Relaxed structures from a DFT study of atomic O adsorbed on hydroxylated α-Al2O3(1-102), with 4.1 terminal OH and 4.1 bridging OH per nm²

They can include metastable forms and reference structures, such as a clean host or a free molecule. Learned potentials proposed many of the starting structures, and made any amorphous part.

A slab (Al60H20O101), relaxed in r2SCAN+rVV10 with the first 65 atoms held:
181
Lattice="10.7983 0 0 0.6738 11.2722 0 0 0 30" pbc="T T F"
H 9.309 0.597 5
H 5.128 2.852 5.002
H 0.938 5.106 5
H 7.551 7.364 5.001
H 3.372 9.616 5.002
O 9.184 0.006 5.743
O 5 2.26 5.744
O 0.815 4.515 5.743
O 7.428 6.771 5.744
O 3.245 9.024 5.744
H 6.199 1.309 6.363
H 2.016 3.564 6.362
H 8.631 5.818 6.363
H 4.444 8.073 6.362
H 11.059 10.328 6.363
O 6.59 0.655 7.027
O 2.405 2.909 7.026
O 9.019 5.164 7.027
O 4.834 7.418 7.027
O 0.65 9.673 7.026
O 1.938 0.255 7.116
O 8.552 2.51 7.116
O 4.368 4.764 7.116
O 10.981 7.018 7.116
O 6.796 9.273 7.116
Al 8.48 0.653 7.254
Al 4.296 2.907 7.255
Al 10.91 5.162 7.255
Al 6.725 7.416 7.255
Al 2.541 9.671 7.255
Al 1.013 1.689 7.575
Al 7.627 3.944 7.575
Al 3.443 6.198 7.575
Al 10.056 8.452 7.575
Al 5.872 10.707 7.576
O 10.252 0.896 8.113
O 4.387 1.123 8.067
O 6.068 3.151 8.114
O 0.202 3.378 8.067
O 1.883 5.405 8.114
O 6.816 5.633 8.067
O 8.497 7.659 8.114
O 2.631 7.887 8.067
O 4.312 9.914 8.114
O 9.245 10.141 8.067
Al 2.867 0.288 8.807
Al 9.481 2.543 8.807
Al 5.297 4.797 8.807
Al 1.112 7.052 8.807
Al 7.726 9.306 8.807
Al 6.195 1.466 8.877
Al 2.01 3.721 8.877
Al 8.624 5.976 8.878
Al 4.439 8.23 8.877
Al 11.053 10.484 8.877
O 7.992 1.322 9.22
O 1.819 1.793 9.235
O 3.807 3.576 9.22
O 8.433 4.047 9.235
O 10.421 5.831 9.22
O 4.249 6.301 9.235
O 6.236 8.085 9.22
O 10.862 8.556 9.235
O 2.051 10.34 9.22
O 6.678 10.811 9.236
O 10.098 2.154 10.537
O 5.906 4.406 10.535
O 1.727 6.662 10.538
O 8.343 8.919 10.534
O 4.154 11.173 10.537
O 5.491 1.722 10.56
O 1.311 3.976 10.559
O 7.923 6.232 10.554
O 3.734 8.485 10.559
O 10.351 10.737 10.559
Al 8.585 0.922 10.9
Al 1.11 2.063 10.931
Al 4.407 3.185 10.904
Al 7.711 4.311 10.924
Al 11.022 5.432 10.9
Al 3.536 6.566 10.932
Al 6.83 7.686 10.9
Al 10.151 8.821 10.93
Al 2.646 9.946 10.902
Al 5.963 11.078 10.931
O 7.096 0.092 11.629
O 1.23 0.351 11.612
O 2.915 2.352 11.634
O 7.845 2.598 11.607
O 9.531 4.603 11.63
O 3.662 4.859 11.62
O 5.342 6.855 11.633
O 10.278 7.11 11.614
O 1.157 9.111 11.633
O 6.088 9.365 11.609
Al 3.039 0.64 12.313
Al 6.349 1.775 12.341
Al 9.656 2.888 12.301
Al 5.459 5.149 12.335
Al 8.787 6.277 12.333
Al 1.288 7.399 12.316
Al 4.588 8.536 12.336
Al 7.9 9.654 12.302
Al 11.214 10.788 12.341
Al 2.179 4.025 12.351
O 4.846 0.542 12.706
O 9.45 0.97 12.68
O 0.666 2.8 12.708
O 5.267 3.234 12.696
O 7.279 5.037 12.675
O 1.086 5.483 12.687
O 3.092 7.3 12.712
O 7.704 7.742 12.672
O 9.705 9.556 12.712
O 3.505 9.997 12.682
O 2.326 0.91 14.006
O 6.95 1.364 14.018
O 8.933 3.15 13.99
O 2.772 3.642 14.038
O 4.777 5.411 14.046
O 9.388 5.876 14.026
O 0.562 7.664 14.014
O 5.18 8.152 14.007
O 7.185 9.912 14.001
O 1.008 10.395 14.026
Al 6.958 7.996 14.327
Al 5.457 0.154 14.433
Al 8.743 1.216 14.355
Al 1.286 2.414 14.439
Al 4.585 3.529 14.4
Al 7.848 4.625 14.386
Al 0.393 5.734 14.364
Al 10.323 9.172 14.445
Al 2.806 10.252 14.364
Al 3.732 6.899 14.454
O 7.124 6.307 14.994
O 4.693 1.81 15.143
O 0.496 4.056 15.133
O 2.926 8.572 15.129
O 9.544 10.809 15.13
O 10.557 1.57 15.166
O 6.38 3.807 15.181
O 2.172 6.087 15.196
O 8.8 8.33 15.228
O 4.612 10.597 15.172
Al 9.745 3.24 15.643
Al 3.134 1.016 15.668
Al 1.375 7.771 15.673
Al 7.978 10.017 15.663
Al 5.643 5.556 15.839
Al 8.858 6.521 15.864
Al 6.459 2.034 15.987
Al 2.28 4.302 16.011
Al 4.681 8.825 15.989
Al 11.325 11.063 15.988
O 6.386 0.177 16.122
O 2.205 2.446 16.131
O 8.79 4.662 16.109
O 4.629 6.985 16.122
O 11.249 9.205 16.134
O 8.356 2.029 16.205
O 10.727 6.559 16.235
O 6.576 8.803 16.204
O 2.411 11.068 16.215
O 4.175 4.314 16.256
H 6.883 8.073 16.823
H 8.748 1.378 16.872
H 4.545 3.659 16.918
H 11.11 5.901 16.894
H 2.802 10.417 16.884
H 7.518 4.9 17.263
O 7.779 6.787 17.407
O 9.942 0.442 17.493
O 5.819 2.697 17.514
O 1.546 4.945 17.506
O 6.855 5.623 17.461
O 3.992 9.483 17.501
H 5.752 2.141 18.29
H 1.46 4.381 18.274
H 3.892 8.905 18.258
H 10.526 11.15 18.262

A slab (Al60H20O100), relaxed in r2SCAN+rVV10 with the first 65 atoms held:
180
Lattice="10.7983 0 0 0.6738 11.2722 0 0 0 30" pbc="T T F"
H 9.309 0.597 5
H 5.128 2.852 5.002
H 0.938 5.106 5
H 7.551 7.364 5.001
H 3.372 9.616 5.002
O 9.184 0.006 5.743
O 5 2.26 5.744
O 0.815 4.515 5.743
O 7.428 6.771 5.744
O 3.245 9.024 5.744
H 6.199 1.309 6.363
H 2.016 3.564 6.362
H 8.631 5.818 6.363
H 4.444 8.073 6.362
H 11.059 10.328 6.363
O 6.59 0.655 7.027
O 2.405 2.909 7.026
O 9.019 5.164 7.027
O 4.834 7.418 7.027
O 0.65 9.673 7.026
O 1.938 0.255 7.116
O 8.552 2.51 7.116
O 4.368 4.764 7.116
O 10.981 7.018 7.116
O 6.796 9.273 7.116
Al 8.48 0.653 7.254
Al 4.296 2.907 7.255
Al 10.91 5.162 7.255
Al 6.725 7.416 7.255
Al 2.541 9.671 7.255
Al 1.013 1.689 7.575
Al 7.627 3.944 7.575
Al 3.443 6.198 7.575
Al 10.056 8.452 7.575
Al 5.872 10.707 7.576
O 10.252 0.896 8.113
O 4.387 1.123 8.067
O 6.068 3.151 8.114
O 0.202 3.378 8.067
O 1.883 5.405 8.114
O 6.816 5.633 8.067
O 8.497 7.659 8.114
O 2.631 7.887 8.067
O 4.312 9.914 8.114
O 9.245 10.141 8.067
Al 2.867 0.288 8.807
Al 9.481 2.543 8.807
Al 5.297 4.797 8.807
Al 1.112 7.052 8.807
Al 7.726 9.306 8.807
Al 6.195 1.466 8.877
Al 2.01 3.721 8.877
Al 8.624 5.976 8.878
Al 4.439 8.23 8.877
Al 11.053 10.484 8.877
O 7.992 1.322 9.22
O 1.819 1.793 9.235
O 3.807 3.576 9.22
O 8.433 4.047 9.235
O 10.421 5.831 9.22
O 4.249 6.301 9.235
O 6.236 8.085 9.22
O 10.862 8.556 9.235
O 2.051 10.34 9.22
O 6.678 10.811 9.236
O 10.093 2.154 10.538
O 5.91 4.407 10.538
O 1.731 6.666 10.532
O 8.34 8.914 10.54
O 4.156 11.174 10.536
O 5.493 1.721 10.561
O 1.31 3.974 10.555
O 7.92 6.23 10.559
O 3.736 8.488 10.557
O 10.346 10.738 10.56
Al 8.58 0.924 10.903
Al 1.105 2.065 10.928
Al 4.412 3.186 10.906
Al 7.71 4.308 10.927
Al 11.025 5.43 10.896
Al 3.539 6.564 10.931
Al 6.826 7.687 10.901
Al 10.148 8.822 10.93
Al 2.648 9.949 10.9
Al 5.965 11.077 10.932
O 7.095 0.087 11.633
O 1.229 0.354 11.607
O 2.916 2.352 11.631
O 7.841 2.6 11.611
O 9.528 4.603 11.626
O 3.665 4.855 11.612
O 5.343 6.855 11.631
O 10.28 7.111 11.605
O 1.155 9.118 11.629
O 6.09 9.363 11.615
Al 3.041 0.643 12.309
Al 6.345 1.774 12.349
Al 9.65 2.89 12.307
Al 2.191 4.017 12.345
Al 5.457 5.148 12.346
Al 8.786 6.273 12.319
Al 1.294 7.408 12.301
Al 4.584 8.536 12.333
Al 7.895 9.649 12.314
Al 11.21 10.797 12.334
O 4.846 0.537 12.708
O 9.445 0.975 12.684
O 0.661 2.802 12.705
O 5.269 3.233 12.702
O 7.28 5.047 12.707
O 1.103 5.482 12.662
O 3.095 7.299 12.704
O 7.703 7.734 12.69
O 9.701 9.555 12.718
O 3.502 10 12.676
O 2.32 0.912 14
O 6.948 1.35 14.019
O 8.915 3.158 13.997
O 2.772 3.642 14.036
O 4.788 5.408 14.04
O 9.44 5.899 13.981
O 0.572 7.673 14.003
O 5.179 8.155 14.002
O 7.183 9.894 14.027
O 1.001 10.408 14.018
Al 0.451 5.726 14.329
Al 6.939 7.982 14.341
Al 5.457 0.161 14.442
Al 8.737 1.226 14.364
Al 1.279 2.414 14.433
Al 4.596 3.557 14.425
Al 7.78 4.594 14.433
Al 3.754 6.872 14.443
Al 10.339 9.189 14.442
Al 2.795 10.266 14.351
O 4.688 1.807 15.146
O 0.499 4.061 15.115
O 7.162 6.337 15.105
O 2.914 8.591 15.105
O 9.544 10.812 15.138
O 10.544 1.58 15.168
O 6.358 3.784 15.224
O 2.169 6.086 15.178
O 4.606 10.601 15.168
O 8.812 8.322 15.263
Al 9.739 3.267 15.643
Al 3.129 1.022 15.664
Al 8.966 6.484 15.66
Al 1.386 7.78 15.659
Al 7.988 10.02 15.673
Al 6.439 2.035 16.029
Al 2.268 4.293 16.004
Al 4.629 8.835 15.964
Al 11.324 11.077 15.997
O 6.387 0.169 16.133
O 2.185 2.442 16.127
O 8.816 4.715 16.079
Al 5.641 5.575 16.072
O 4.577 7.011 16.099
O 11.256 9.214 16.128
O 8.346 2.05 16.218
O 10.74 6.578 16.236
O 6.549 8.8 16.232
O 2.405 11.077 16.212
O 4.135 4.303 16.263
H 8.737 1.407 16.888
H 4.485 3.656 16.938
H 11.123 5.896 16.882
H 6.692 8.111 16.903
H 2.795 10.423 16.881
O 9.942 0.448 17.503
O 1.503 4.95 17.483
O 3.972 9.485 17.497
O 5.758 2.614 17.563
O 6.405 5.732 17.635
H 6.897 4.977 17.961
H 3.853 8.878 18.228
H 5.633 1.99 18.277
H 1.437 4.412 18.272
H 10.569 11.178 18.289
